Relaxed structures from a DFT study of gaseous CF2ClBr; name: bromochlorodifluoromethane

They can include metastable forms and fragments. An ion may have rearranged or come apart. Learned potentials proposed many of the starting structures.

The neutral form of CF2ClBr (1 Br, 1 C, 1 Cl and 2 F atoms, singlet), relaxed in ωB97X-D3(BJ):
5
pbc="F F F"
C 0.099 0.033 -0.004
F 1.096 -0.656 -0.563
F 0.475 1.31 0.069
Cl -0.202 -0.58 1.612
Br -1.468 -0.107 -1.114

The cation of CF2ClBr (1 Br, 1 C, 1 Cl and 2 F atoms, charge +1, doublet), relaxed in ωB97X-D3(BJ):
5
pbc="F F F"
C 0.231 0.08 -0.018
F 1.16 -0.618 -0.581
F 0.541 1.33 0.082
Cl -0.406 -0.625 1.456
Br -1.526 -0.166 -0.938

The anion of CF2ClBr (1 Br, 1 C, 1 Cl and 2 F atoms, charge -1, doublet), relaxed in ωB97X-D3(BJ):
5
pbc="F F F"
C 0.135 0.038 0.139
F 1.35 -0.402 -0.233
F 0.255 1.355 0.383
Cl -0.309 -0.782 1.688
Br -1.431 -0.209 -1.977
